Relaxed structures from a DFT study of the gas-phase protolysis ScCl3 + N2H4 → Sc(NH2NH)Cl2 + HCl

They can include metastable forms and fragments. Learned potentials proposed many of the starting structures.

A free molecule (2 Cl, 3 H, 2 N and 1 Sc atoms, singlet), relaxed in ωB97X-D3(BJ):
8
pbc="F F F"
Sc -0.802 0.8 -0.368
Cl -1.042 2.682 0.959
Cl -1.323 0.758 -2.623
N -0.363 -0.889 0.511
H -0.352 -1.777 0.99
N 0.931 -0.403 0.141
H 1.416 -0.983 -0.537
H 1.537 -0.188 0.927

The reactants' complex (3 Cl, 4 H, 2 N and 1 Sc atoms, singlet), relaxed in ωB97X-D3(BJ):
10
pbc="F F F"
Sc 0.699 -1.281 -0.076
Cl 0.987 -1.094 2.205
Cl -1.287 -2.15 -0.866
Cl 2.549 -1.337 -1.427
N 0.1 0.836 -0.362
H 0.807 1.511 -0.076
H -0.119 1.08 -1.326
N -1.093 1.125 0.422
H -0.857 0.872 1.38
H -1.786 0.439 0.127
